Relaxed point defects in HfNF (P21/c)

Each is one defect in a periodic cell, named by the atoms that it adds and removes. Nearby atoms may have rearranged, and its site needn't be the most stable one. Unless it was free, the lattice is the bulk crystal's, which may come from another functional.

Hf in place of one F atom (F23Hf25N24, charge +2, atomic moments summing to 1 μB), loosely relaxed in r2SCAN:
72
Lattice="6.2468 -5.2906 -5.2756 6.2468 5.2906 -5.2756 3.4497 0 10.5798" pbc="T T T"
F 8.96 0.959 -7.093
Hf 10.731 -0.195 -6.757
Hf 13.268 0.028 -6.248
F 9.304 -1.722 -6.084
N 11.492 1.277 -5.315
N 6.418 -1.37 -5.191
N 11.83 -1.318 -5.204
N 6.433 3.922 -5.245
F 8.526 -3.567 -4.471
F 8.511 1.713 -4.472
Hf 5.197 -2.649 -4.067
Hf 10.402 -2.534 -4.124
Hf 5.115 2.748 -4.123
Hf 10.404 2.72 -4.126
Hf 6.895 0.086 -3.793
Hf 12.155 0.096 -3.556
F 8.794 -0.898 -3.493
N 5.54 1.339 -2.684
N 5.866 -1.282 -2.586
N 10.822 1.353 -2.62
N 6.051 -3.982 -2.525
N 11.206 -1.337 -2.531
N 6.081 3.979 -2.506
F 7.984 0.891 -1.754
F 13.324 0.896 -1.832
F 2.647 0.96 -1.774
Hf 4.503 -0.076 -1.521
Hf 9.901 -0.086 -1.406
Hf 6.449 -2.446 -1.059
Hf 6.435 2.37 -1.126
F 3.037 -1.783 -0.958
F 8.364 -1.608 -0.852
F 8.341 3.5 -0.835
N 5.052 1.306 -0.043
N 10.454 1.31 0.015
N 10.851 -1.296 0.1
N 5.375 -1.229 0.078
F 7.72 -3.608 0.522
F 7.55 1.709 0.843
F 12.96 1.749 0.963
Hf 9.52 -2.517 1.176
Hf 9.465 2.724 1.181
Hf 0.847 0.047 1.351
Hf 5.995 0.125 1.528
F 2.698 -0.973 1.577
Hf 11.312 0.123 1.554
F 7.883 4.434 1.747
F 7.904 -0.981 1.755
F 13.284 -0.85 1.865
N 9.908 -3.958 2.612
N 9.922 1.312 2.626
N 4.686 1.364 2.592
N 5.103 -1.368 2.684
N 10.38 -1.337 2.742
N 10.327 3.937 2.707
F 7.102 0.853 3.488
Hf 3.818 -0.088 3.785
Hf 8.985 -0.146 3.827
Hf 8.992 5.145 3.786
Hf 10.83 2.503 4.149
Hf 10.819 -2.782 4.156
Hf 5.541 -2.722 4.184
Hf 5.55 2.552 4.19
F 7.446 -1.781 4.437
F 7.442 3.593 4.382
N 4.232 1.322 5.247
N 9.502 -4.045 5.264
N 9.473 1.271 5.267
N 4.569 -1.323 5.356
F 6.654 1.865 6.127
Hf 5.032 0.09 6.802
F 6.928 -0.763 7.103

Hf in place of one F atom (F23Hf25N24, charge +4, atomic moments summing to 0.6 μB), loosely relaxed in r2SCAN:
72
Lattice="6.2468 -5.2906 -5.2756 6.2468 5.2906 -5.2756 3.4497 0 10.5798" pbc="T T T"
F 8.946 0.864 -7.125
Hf 10.785 -0.253 -6.774
F 9.328 -1.719 -6.093
N 11.178 1.231 -5.397
N 6.363 -1.314 -5.268
N 11.873 -1.305 -5.337
N 6.442 3.924 -5.253
Hf 10.586 -2.56 -4.435
F 8.45 1.605 -4.381
F 8.579 -3.332 -4.345
Hf 5.041 2.715 -4.217
Hf 10.314 2.732 -4.105
Hf 6.876 0.095 -3.834
Hf 12.25 0.077 -3.789
F 8.689 -1.042 -3.254
N 11.229 -1.407 -2.657
N 5.562 1.253 -2.74
N 10.961 1.336 -2.704
N 5.864 3.93 -2.661
N 5.839 -1.579 -2.599
Hf 9.016 -2.957 -2.144
N 7.719 -4.336 -1.894
F 8.047 0.902 -1.781
F 13.339 0.883 -1.693
F 2.697 0.961 -1.654
Hf 4.582 -0.184 -1.53
Hf 9.989 0.02 -1.483
Hf 15.242 -0.135 -1.438
Hf 6.53 2.458 -1.267
Hf 6.262 -2.845 -0.993
F 8.392 3.449 -0.933
F 3.027 -1.797 -0.844
F 8.226 -1.652 -0.7
N 5.236 1.254 -0.124
N 10.797 -1.298 0.036
N 10.449 1.356 -0.036
N 5.421 -1.329 0.113
F 7.421 -3.483 0.947
F 7.565 1.782 0.866
F 12.859 1.774 0.886
Hf 9.402 -2.489 1.23
Hf 9.436 2.738 1.184
Hf 0.701 -0.013 1.517
Hf 5.946 0.067 1.541
Hf 11.309 0.115 1.513
F 2.549 -1.06 1.762
F 13.175 -0.923 1.81
F 7.887 4.417 1.823
F 7.864 -0.906 1.852
N 4.445 1.319 2.513
N 9.917 -3.937 2.625
N 9.939 1.335 2.586
N 4.981 -1.353 2.719
N 10.361 -1.33 2.717
N 10.339 3.969 2.711
F 6.996 0.905 3.465
Hf 3.558 -0.32 3.808
Hf 8.97 -0.089 3.752
Hf 10.82 -2.762 4.144
Hf 10.844 2.508 4.129
Hf 5.554 -2.748 4.158
Hf 5.544 2.559 4.162
F 7.401 -1.719 4.477
F 7.44 3.541 4.46
N 3.891 1.442 5.019
N 9.48 1.281 5.217
N 9.509 -4.011 5.404
N 4.534 -1.269 5.352
F 6.506 1.738 6.082
Hf 8.481 -2.482 6.308
Hf 4.989 0.091 6.797
F 6.893 -0.785 7.133

Hf in place of one F atom (F23Hf25N24, charge -2, atomic moments summing to 0.6 μB), loosely relaxed in r2SCAN:
72
Lattice="6.2468 -5.2906 -5.2756 6.2468 5.2906 -5.2756 3.4497 0 10.5798" pbc="T T T"
F 9.001 0.838 -6.96
Hf 10.893 -0.083 -6.712
F 9.336 -1.782 -6.176
N 6.48 -1.344 -5.258
N 11.447 1.282 -5.274
N 11.775 -1.328 -5.209
N 6.537 3.95 -5.207
F 8.617 -3.753 -4.783
F 8.543 1.84 -4.549
Hf 10.395 -2.593 -4.254
Hf 5.078 -2.556 -4.162
Hf 5.132 2.772 -4.158
Hf 10.464 2.724 -4.126
Hf 6.882 0.093 -3.813
Hf 6.961 -5.127 -3.688
F 8.831 -0.646 -3.669
Hf 12.21 0.014 -3.706
N 5.518 -3.961 -2.685
N 5.846 -1.293 -2.673
N 10.952 1.324 -2.674
N 5.576 1.367 -2.706
N 5.955 3.98 -2.585
N 11.081 -1.445 -2.542
F 8.13 1.334 -1.977
F 2.748 0.897 -1.93
Hf 9.269 -2.789 -1.564
Hf 4.605 -0.096 -1.517
Hf 9.863 0.014 -1.534
F 13.274 0.665 -1.361
Hf 6.393 -2.719 -1.211
F 8.013 -0.967 -1.194
Hf 6.479 2.547 -1.175
Hf 11.856 2.454 -1.11
F 3.065 -1.719 -0.999
F 8.369 3.581 -0.734
N 5.191 1.296 -0.084
N 10.46 -1.464 -0.024
N 10.482 1.247 -0.031
N 5.438 -1.28 0.056
F 7.617 1.716 0.865
F 12.873 1.857 0.916
Hf 9.531 2.645 1.174
Hf 9.272 -2.719 1.311
Hf 11.207 -0.138 1.401
Hf 5.968 0.091 1.523
F 7.39 -3.573 1.719
F 13.154 -0.931 1.681
F 7.899 -0.877 1.831
F 2.616 -1.024 1.867
F 7.847 4.346 1.95
N 10.033 1.215 2.592
N 4.566 1.256 2.611
N 9.977 -4.092 2.676
N 10.32 -1.466 2.701
N 5.136 -1.415 2.703
N 10.337 3.856 2.701
F 7.133 0.86 3.494
Hf 3.694 -0.323 3.777
Hf 9.046 -0.166 3.776
Hf 9.023 5.095 3.872
Hf 10.885 2.478 4.145
Hf 10.848 -2.849 4.173
Hf 5.62 2.391 4.188
F 7.506 -1.814 4.389
F 7.506 3.493 4.485
N 4.084 1.203 5.225
N 9.482 1.286 5.224
N 9.506 -4.015 5.292
N 4.621 -1.43 5.352
F 6.615 1.758 6.117
Hf 5.025 0.041 6.758
F 6.948 -0.838 6.949

Hf in place of one N atom (F24Hf25N23, charge +1), loosely relaxed in r2SCAN:
72
Lattice="6.2468 -5.2906 -5.2756 6.2468 5.2906 -5.2756 3.4497 0 10.5798" pbc="T T T"
F 8.993 0.915 -7.089
Hf 10.916 -0.024 -6.797
F 9.315 -1.842 -6.049
N 11.341 1.288 -5.258
N 6.372 4.014 -5.255
N 6.199 -3.871 -5.219
N 11.759 -1.299 -5.223
N 6.401 -1.229 -5.078
F 8.493 1.772 -4.464
Hf 5.021 2.789 -4.153
Hf 10.437 -2.582 -4.118
Hf 10.39 2.75 -4.084
Hf 6.942 0.344 -3.833
Hf 12.208 0.06 -3.732
Hf 7.429 -2.553 -3.592
F 8.821 -0.748 -3.537
N 5.718 -3.823 -2.66
N 5.541 1.289 -2.7
N 11.237 -1.342 -2.557
N 10.861 1.334 -2.648
N 5.91 3.915 -2.588
F 8.116 -4.415 -1.86
F 2.709 0.943 -1.861
F 8.018 0.962 -1.792
F 13.347 0.91 -1.727
Hf 4.575 -0.053 -1.453
Hf 9.907 -0.084 -1.452
Hf 15.28 0.004 -1.443
Hf 11.746 2.523 -1.127
Hf 6.452 2.562 -1.117
Hf 6.461 -2.782 -0.943
F 3.013 -1.69 -0.845
F 8.374 -1.699 -0.837
F 8.346 3.565 -0.752
N 5.15 1.304 -0.058
N 5.465 -1.287 -0.001
N 10.369 1.332 -0.019
N 10.815 -1.285 0.089
F 7.567 -3.51 0.845
F 2.526 1.125 0.83
F 12.82 1.593 0.842
F 7.551 1.765 0.908
Hf 9.465 -2.489 1.16
Hf 9.448 2.797 1.161
Hf 0.718 -0.027 1.514
Hf 6.025 0.103 1.504
Hf 11.271 0.145 1.53
F 7.906 -0.911 1.745
F 7.872 4.433 1.846
F 2.536 -1.169 1.945
F 13.18 -0.906 1.85
N 9.954 -3.895 2.614
N 4.728 1.316 2.613
N 9.943 1.396 2.625
N 5.081 -1.351 2.675
N 10.313 -1.265 2.738
N 10.319 4.031 2.701
F 7.115 0.824 3.529
Hf 3.738 -0.107 3.787
Hf 9.012 -0.055 3.843
Hf 10.873 -2.684 4.1
Hf 10.819 2.625 4.126
Hf 5.508 2.556 4.17
F 7.435 -1.804 4.432
F 7.396 3.511 4.495
N 4.137 1.329 5.242
N 9.495 1.41 5.235
N 4.604 -1.296 5.342
F 6.6 1.73 6.146
Hf 8.331 -2.503 6.369
Hf 5.038 0.152 6.787
F 6.977 -0.899 7.125

Hf in place of one N atom (F24Hf25N23, charge +3, atomic moments summing to 1.7 μB), loosely relaxed in r2SCAN:
72
Lattice="6.2468 -5.2906 -5.2756 6.2468 5.2906 -5.2756 3.4497 0 10.5798" pbc="T T T"
F 8.963 0.926 -7.078
Hf 10.846 -0.075 -6.724
F 9.359 -1.685 -6.199
N 6.186 -3.9 -5.198
N 11.854 -1.275 -5.202
N 11.262 1.265 -5.192
N 6.357 3.982 -5.23
N 6.477 -1.306 -5.001
F 8.798 -3.576 -4.593
F 8.461 1.797 -4.394
Hf 10.585 -2.511 -4.117
Hf 4.993 2.762 -4.147
Hf 10.337 2.778 -4.034
Hf 6.965 0.347 -3.815
F 8.92 -0.937 -3.667
Hf 12.241 0.108 -3.667
Hf 7.376 -2.501 -3.358
N 5.563 1.291 -2.689
N 5.642 -3.804 -2.602
N 10.854 1.359 -2.617
N 5.851 3.928 -2.576
N 11.296 -1.297 -2.516
F 8.115 -4.384 -1.965
F 2.736 0.944 -1.827
F 8.037 0.902 -1.846
F 13.355 0.925 -1.741
Hf 4.587 -0.05 -1.441
Hf 9.912 -0.071 -1.443
Hf 15.271 -0.063 -1.446
F 8.312 -1.825 -1.296
Hf 11.745 2.531 -1.1
Hf 6.489 2.554 -1.124
F 3.007 -1.709 -0.86
F 8.386 3.582 -0.884
Hf 6.351 -2.819 -0.824
N 5.419 -1.292 0.039
N 5.195 1.308 -0.048
N 10.383 1.318 0
N 10.71 -1.313 0.111
F 7.566 -3.524 0.824
F 12.804 1.621 0.847
F 7.575 1.809 0.85
Hf 9.456 -2.542 1.236
Hf 9.452 2.773 1.177
Hf 0.638 -0.051 1.549
Hf 6.027 0.099 1.541
Hf 11.254 0.115 1.541
F 7.909 -0.98 1.572
F 2.549 -0.967 1.766
F 13.16 -0.899 1.77
F 7.914 4.457 1.872
N 4.729 1.355 2.632
N 9.927 1.357 2.64
N 9.988 -3.932 2.672
N 5.054 -1.329 2.702
N 10.329 3.996 2.725
N 10.315 -1.313 2.795
F 7.149 0.726 3.436
Hf 3.73 -0.092 3.816
Hf 9.024 -0.073 3.866
Hf 10.91 -2.742 4.121
Hf 10.83 2.591 4.135
Hf 5.481 2.571 4.219
F 7.468 -1.798 4.455
F 7.391 3.477 4.486
N 4.126 1.307 5.284
N 9.491 1.359 5.256
N 4.594 -1.306 5.362
F 6.594 1.703 6.127
Hf 8.309 -2.539 6.384
Hf 5.055 0.113 6.797
F 7 -0.905 7.117

Hf in place of one N atom (F24Hf25N23, charge +5), loosely relaxed in r2SCAN:
72
Lattice="6.2468 -5.2906 -5.2756 6.2468 5.2906 -5.2756 3.4497 0 10.5798" pbc="T T T"
F 8.973 0.957 -7.094
Hf 10.803 -0.135 -6.674
F 9.358 -1.631 -6.122
N 6.379 3.908 -5.264
N 11.856 -1.252 -5.224
N 11.24 1.281 -5.226
N 6.542 -1.479 -4.769
F 8.718 -3.467 -4.557
F 8.441 1.782 -4.407
Hf 4.981 2.753 -4.17
Hf 10.603 -2.486 -4.134
Hf 10.286 2.803 -4.024
Hf 6.974 0.371 -3.79
Hf 12.239 0.117 -3.652
F 8.915 -0.885 -3.556
Hf 7.449 -2.441 -3.199
N 5.581 1.351 -2.689
N 10.842 1.366 -2.651
N 5.782 -3.491 -2.641
N 5.844 4.028 -2.607
N 11.311 -1.29 -2.52
F 8.115 -4.394 -2.04
F 13.344 0.93 -1.792
F 2.755 0.983 -1.766
F 8.055 0.962 -1.833
Hf 9.918 -0.058 -1.447
Hf 4.603 -0.024 -1.437
F 8.338 -1.945 -1.242
Hf 11.742 2.534 -1.139
Hf 6.511 2.572 -1.137
F 3.014 -1.715 -0.865
F 8.395 3.617 -0.905
Hf 6.335 -2.767 -0.676
N 5.2 1.337 -0.054
N 10.412 1.314 -0.023
N 5.389 -1.256 0.08
N 10.69 -1.324 0.124
F 12.793 1.568 0.832
F 7.569 1.83 0.807
F 7.562 -3.509 0.887
Hf 9.462 2.768 1.131
Hf 9.477 -2.579 1.265
Hf 0.664 -0.104 1.448
Hf 11.252 0.084 1.524
Hf 6.002 0.139 1.567
F 2.537 -0.97 1.695
F 7.907 -0.942 1.697
F 13.143 -0.927 1.814
F 7.921 4.437 1.857
N 9.899 1.321 2.594
N 4.674 1.378 2.619
N 10.018 -3.995 2.66
N 5.021 -1.311 2.697
N 10.369 3.931 2.691
N 10.319 -1.348 2.871
F 7.087 0.835 3.44
Hf 3.713 -0.089 3.83
Hf 8.964 -0.03 3.754
Hf 8.999 5.125 3.751
Hf 10.894 -2.825 4.115
Hf 10.858 2.532 4.1
Hf 5.477 2.559 4.213
F 7.475 -1.781 4.439
F 7.391 3.503 4.487
N 9.476 1.272 5.235
N 9.49 -4.029 5.291
N 4.611 -1.314 5.344
N 4.143 1.296 5.292
F 6.602 1.696 6.124
Hf 8.303 -2.676 6.243
Hf 5.102 0.075 6.78
F 7.092 -0.908 7.14

Hf in place of one N atom (F24Hf25N23, charge +7), loosely relaxed in r2SCAN:
72
Lattice="6.2468 -5.2906 -5.2756 6.2468 5.2906 -5.2756 3.4497 0 10.5798" pbc="T T T"
F 8.968 0.956 -7.073
Hf 10.762 -0.233 -6.656
F 9.347 -1.69 -6.018
N 6.345 3.882 -5.289
N 11.897 -1.276 -5.226
N 11.181 1.213 -5.22
F 8.667 -3.616 -4.52
N 6.586 -1.474 -4.482
F 8.462 1.853 -4.474
Hf 10.621 -2.462 -4.147
Hf 10.3 2.827 -4.038
Hf 7.039 0.451 -3.899
Hf 6.884 5.134 -3.876
F 8.955 -0.892 -3.561
Hf 12.25 0.097 -3.624
Hf 7.651 -2.533 -3.165
N 5.614 1.219 -2.698
N 10.873 1.403 -2.667
N 5.862 -3.397 -2.599
N 5.823 3.971 -2.625
N 11.302 -1.277 -2.509
F 8.092 -4.343 -1.932
F 8.087 0.984 -1.903
F 13.357 0.931 -1.796
F 2.733 1.048 -1.755
Hf 4.493 0.024 -1.398
Hf 9.948 0.01 -1.442
F 8.1 -1.698 -1.346
Hf 6.53 2.536 -1.147
F 8.404 3.612 -0.897
F 2.98 -1.613 -0.844
Hf 6.33 -2.933 -0.616
N 5.154 1.345 -0.066
N 5.45 -1.284 -0.042
N 10.488 1.35 -0.035
N 10.639 -1.309 0.136
F 7.584 1.783 0.728
F 7.576 -3.554 0.922
F 12.849 1.542 0.881
Hf 9.475 2.792 1.083
Hf 9.465 -2.561 1.299
Hf 11.267 0.098 1.515
Hf 5.993 0.152 1.528
F 2.524 -0.949 1.742
F 7.892 -0.94 1.705
F 13.106 -0.994 1.901
F 7.91 4.403 1.882
N 9.899 1.343 2.542
N 5.04 -1.284 2.646
N 4.629 1.4 2.604
N 10.032 -3.996 2.661
N 10.37 3.944 2.657
N 10.286 -1.333 2.928
F 7.046 0.899 3.369
Hf 8.914 0.029 3.656
Hf 8.989 5.127 3.727
Hf 3.715 -0.09 3.818
Hf 10.87 2.547 4.043
Hf 10.861 -2.855 4.115
Hf 5.553 -2.722 4.112
Hf 5.44 2.566 4.216
F 7.526 -1.763 4.482
F 7.352 3.482 4.556
N 9.49 1.267 5.188
N 9.49 -4.03 5.29
N 4.64 -1.292 5.303
N 4.104 1.31 5.29
F 6.606 1.625 6.119
Hf 8.344 -2.673 6.311
Hf 8.402 2.72 6.391
Hf 5.102 0.086 6.744
F 7.131 -0.955 7.195

Hf in place of one N atom (F24Hf25N23, charge -1), loosely relaxed in r2SCAN:
72
Lattice="6.2468 -5.2906 -5.2756 6.2468 5.2906 -5.2756 3.4497 0 10.5798" pbc="T T T"
F 9.003 0.867 -7.052
Hf 10.965 0.032 -6.815
F 9.256 -1.975 -5.994
N 6.385 3.996 -5.304
N 11.767 -1.266 -5.25
N 11.282 1.305 -5.204
N 6.441 -1.244 -5.079
F 8.437 1.89 -4.445
Hf 5.001 -2.583 -4.218
Hf 5.051 2.812 -4.18
Hf 10.429 -2.552 -4.14
Hf 10.359 2.789 -4.07
Hf 6.882 -5.132 -3.881
Hf 6.947 0.355 -3.851
F 8.884 -0.562 -3.682
Hf 12.162 0.092 -3.721
Hf 7.502 -2.399 -3.341
N 5.541 1.351 -2.724
N 5.755 -3.764 -2.577
N 11.221 -1.333 -2.556
N 10.802 1.357 -2.623
N 5.979 3.988 -2.648
F 2.755 0.841 -1.919
F 8.154 -4.298 -1.836
F 13.255 0.882 -1.838
F 8.038 1.046 -1.757
Hf 15.201 -0.134 -1.57
Hf 4.648 -0.047 -1.481
Hf 9.891 -0.1 -1.449
Hf 6.454 2.617 -1.176
Hf 11.758 2.518 -1.123
F 3.047 -1.723 -0.865
Hf 6.484 -2.77 -0.815
F 8.348 3.585 -0.768
F 8.377 -1.685 -0.558
N 5.184 1.32 -0.082
N 5.448 -1.267 0.045
N 10.403 1.285 -0.01
N 10.848 -1.313 0.102
F 2.425 1.231 0.684
F 7.57 -3.582 0.919
F 12.786 1.646 0.933
F 7.575 1.741 0.938
Hf 9.481 2.736 1.15
Hf 9.518 -2.526 1.206
Hf 6.034 0.132 1.51
Hf 11.293 0.094 1.559
F 13.216 -0.901 1.845
F 7.863 4.381 1.834
F 2.561 -1.011 1.915
F 7.916 -0.931 1.872
N 9.975 -3.986 2.595
N 4.711 1.315 2.583
N 9.951 1.326 2.619
N 10.391 3.934 2.64
N 5.099 -1.345 2.687
N 10.372 -1.356 2.788
F 7.11 0.856 3.528
Hf 3.73 -0.114 3.77
Hf 9.023 -0.121 3.848
Hf 10.832 2.593 4.124
Hf 5.5 2.534 4.159
Hf 10.772 -2.808 4.272
F 7.431 -1.764 4.444
F 7.384 3.536 4.443
N 9.179 -4.041 5.145
N 4.167 1.303 5.233
N 9.462 1.398 5.195
N 4.588 -1.32 5.312
F 6.618 1.747 6.104
Hf 5.079 0.105 6.785
F 7.039 -0.933 7.076

Hf in place of one N atom (F24Hf25N23, charge -3), loosely relaxed in r2SCAN:
72
Lattice="6.2468 -5.2906 -5.2756 6.2468 5.2906 -5.2756 3.4497 0 10.5798" pbc="T T T"
F 9.026 0.807 -7.059
Hf 11.013 0.063 -6.829
Hf 7.39 -2.847 -6.21
F 9.349 -2.05 -6.128
N 6.396 3.996 -5.331
N 11.737 -1.225 -5.242
N 11.262 1.329 -5.187
N 6.461 -1.295 -5.006
F 8.44 1.944 -4.429
Hf 4.976 -2.581 -4.191
Hf 5.103 2.855 -4.166
Hf 10.421 -2.552 -4.058
Hf 6.973 -5.008 -3.917
Hf 6.956 0.377 -3.782
Hf 12.155 0.112 -3.721
F 8.944 -0.488 -3.636
Hf 7.532 -2.259 -3.214
N 5.55 1.394 -2.682
N 6.004 4.049 -2.656
N 5.823 -3.717 -2.574
N 10.799 1.402 -2.604
N 11.238 -1.283 -2.527
F 2.919 0.894 -2.372
F 13.24 0.863 -1.813
F 8.008 0.927 -1.732
Hf 15.191 -0.131 -1.555
Hf 9.904 -0.066 -1.432
Hf 4.601 0.013 -1.431
Hf 6.397 2.676 -1.16
F 7.929 -4.732 -0.988
F 3.079 -1.804 -1.004
Hf 6.464 -2.781 -0.779
F 8.37 -1.703 -0.835
F 8.321 3.292 -0.729
F 2.227 0.585 -0.183
N 5.176 1.335 -0.027
N 10.419 1.305 0.012
N 10.795 -1.281 0.131
N 5.423 -1.249 0.066
F 12.763 1.665 0.977
F 7.52 -3.354 1.096
F 7.564 1.721 1.098
Hf 9.454 2.72 1.147
Hf 4.11 -2.459 1.233
Hf 9.523 -2.521 1.29
Hf 6.054 0.138 1.535
Hf 11.293 0.104 1.593
F 7.975 -0.899 1.744
F 13.239 -0.885 1.762
F 7.862 4.457 1.783
F 2.558 -0.992 1.977
N 9.998 -3.993 2.643
N 9.959 1.318 2.642
N 4.804 1.365 2.64
N 10.365 3.926 2.617
N 5.076 -1.292 2.692
N 10.416 -1.365 2.835
F 7.159 0.712 3.559
Hf 3.664 0.037 3.764
Hf 9.07 -0.146 3.906
Hf 10.828 2.605 4.123
Hf 5.472 -2.702 4.15
Hf 5.504 2.599 4.207
F 7.406 3.591 4.326
F 7.438 -1.827 4.376
N 9.141 -4.042 5.185
N 9.491 1.382 5.219
N 4.475 -1.281 5.264
N 4.176 1.364 5.277
F 6.685 1.881 5.939
F 6.959 -1.012 6.846
Hf 5.04 0.086 6.764

Hf in place of one N atom (F24Hf25N23, charge +2, atomic moments summing to 0.8 μB), loosely relaxed in r2SCAN:
72
Lattice="6.2468 -5.2906 -5.2756 6.2468 5.2906 -5.2756 3.4497 0 10.5798" pbc="T T T"
F 8.991 0.918 -7.071
Hf 10.912 -0.035 -6.793
F 9.262 -1.881 -5.964
N 11.337 1.296 -5.267
N 6.367 4.014 -5.26
N 6.208 -3.866 -5.238
N 11.748 -1.29 -5.229
N 6.441 -1.232 -5.066
F 8.487 1.787 -4.465
Hf 5.008 2.788 -4.155
Hf 10.455 -2.578 -4.109
Hf 10.385 2.761 -4.084
Hf 6.952 0.374 -3.83
Hf 12.207 0.069 -3.727
Hf 7.441 -2.529 -3.612
F 8.809 -0.737 -3.504
N 5.731 -3.827 -2.667
N 5.54 1.295 -2.699
N 10.856 1.339 -2.657
N 11.243 -1.335 -2.555
N 5.907 3.922 -2.594
F 2.698 0.962 -1.858
F 8.116 -4.401 -1.84
F 8.016 0.978 -1.788
F 13.342 0.926 -1.727
Hf 9.908 -0.081 -1.454
Hf 15.264 -0.036 -1.469
Hf 4.573 -0.049 -1.45
Hf 11.757 2.524 -1.138
Hf 6.454 2.56 -1.117
Hf 6.449 -2.794 -0.925
F 8.37 -1.72 -0.85
F 3.01 -1.673 -0.837
F 8.342 3.562 -0.743
N 5.148 1.305 -0.059
N 5.472 -1.288 -0.012
N 10.389 1.331 -0.021
N 10.809 -1.286 0.09
F 7.555 -3.516 0.844
F 2.513 1.151 0.853
F 12.841 1.588 0.857
F 7.549 1.765 0.908
Hf 9.455 -2.494 1.138
Hf 9.451 2.786 1.148
Hf 0.721 -0.041 1.506
Hf 6.033 0.105 1.505
Hf 11.278 0.14 1.523
F 7.911 -0.906 1.742
F 2.534 -1.153 1.945
F 13.172 -0.917 1.888
F 7.871 4.441 1.874
N 9.937 -3.92 2.591
N 4.737 1.318 2.614
N 9.945 1.378 2.623
N 5.084 -1.349 2.665
N 10.307 -1.287 2.737
N 10.321 4.015 2.696
F 7.122 0.833 3.53
Hf 3.738 -0.103 3.783
Hf 9.013 -0.048 3.834
Hf 10.862 -2.735 4.026
Hf 10.826 2.612 4.121
Hf 5.514 2.556 4.168
F 7.445 -1.79 4.446
F 7.398 3.529 4.501
N 4.144 1.328 5.236
N 9.486 1.406 5.235
N 4.603 -1.299 5.332
F 6.596 1.732 6.147
Hf 8.343 -2.5 6.369
Hf 5.043 0.138 6.765
F 6.991 -0.897 7.128

Hf in place of one N atom (F24Hf25N23, charge +4, atomic moments summing to 0.9 μB), loosely relaxed in r2SCAN:
72
Lattice="6.2468 -5.2906 -5.2756 6.2468 5.2906 -5.2756 3.4497 0 10.5798" pbc="T T T"
F 8.98 0.949 -7.085
Hf 10.841 -0.078 -6.692
F 9.364 -1.622 -6.211
N 6.185 -3.942 -5.165
N 11.855 -1.259 -5.203
N 11.243 1.273 -5.169
N 6.355 3.934 -5.239
N 6.546 -1.354 -4.978
F 8.774 -3.434 -4.636
F 8.456 1.785 -4.402
Hf 4.969 2.751 -4.154
Hf 10.598 -2.501 -4.11
Hf 10.314 2.789 -4.005
Hf 6.964 0.364 -3.82
Hf 6.898 5.171 -3.767
F 8.848 -0.903 -3.567
Hf 12.243 0.108 -3.64
Hf 7.373 -2.527 -3.323
N 5.563 1.311 -2.685
N 5.718 -3.696 -2.553
N 10.859 1.369 -2.607
N 5.825 3.96 -2.585
N 11.28 -1.285 -2.514
F 8.169 -4.4 -2.124
F 8.027 0.93 -1.826
F 2.741 0.962 -1.813
F 13.357 0.918 -1.742
Hf 15.268 -0.091 -1.456
Hf 4.581 -0.034 -1.437
Hf 9.901 -0.048 -1.443
F 8.256 -1.942 -1.313
Hf 11.759 2.534 -1.092
Hf 6.49 2.56 -1.124
F 3.005 -1.705 -0.886
F 8.386 3.615 -0.91
Hf 6.329 -2.809 -0.726
N 5.193 1.32 -0.045
N 10.397 1.324 -0.001
N 5.388 -1.278 0.06
N 10.673 -1.311 0.103
F 7.566 -3.561 0.848
F 12.823 1.615 0.843
F 7.574 1.823 0.827
Hf 9.455 2.771 1.173
Hf 9.453 -2.554 1.251
Hf 11.259 0.106 1.526
F 7.899 -1.004 1.552
Hf 6.026 0.112 1.554
F 2.547 -0.997 1.694
F 13.152 -0.908 1.743
F 7.914 4.441 1.887
N 9.928 1.338 2.63
N 4.733 1.367 2.634
N 9.984 -3.951 2.685
N 5.051 -1.32 2.713
N 10.336 3.977 2.726
N 10.325 -1.33 2.794
F 7.159 0.715 3.41
Hf 3.739 -0.092 3.827
Hf 9.027 -0.077 3.843
Hf 10.921 -2.753 4.111
Hf 10.843 2.564 4.117
Hf 5.466 2.581 4.226
F 7.496 -1.8 4.449
F 7.382 3.471 4.48
N 4.126 1.304 5.293
N 9.475 1.329 5.254
N 4.601 -1.308 5.37
F 6.584 1.696 6.124
Hf 8.325 -2.54 6.371
Hf 5.062 0.105 6.799
F 7.037 -0.892 7.119
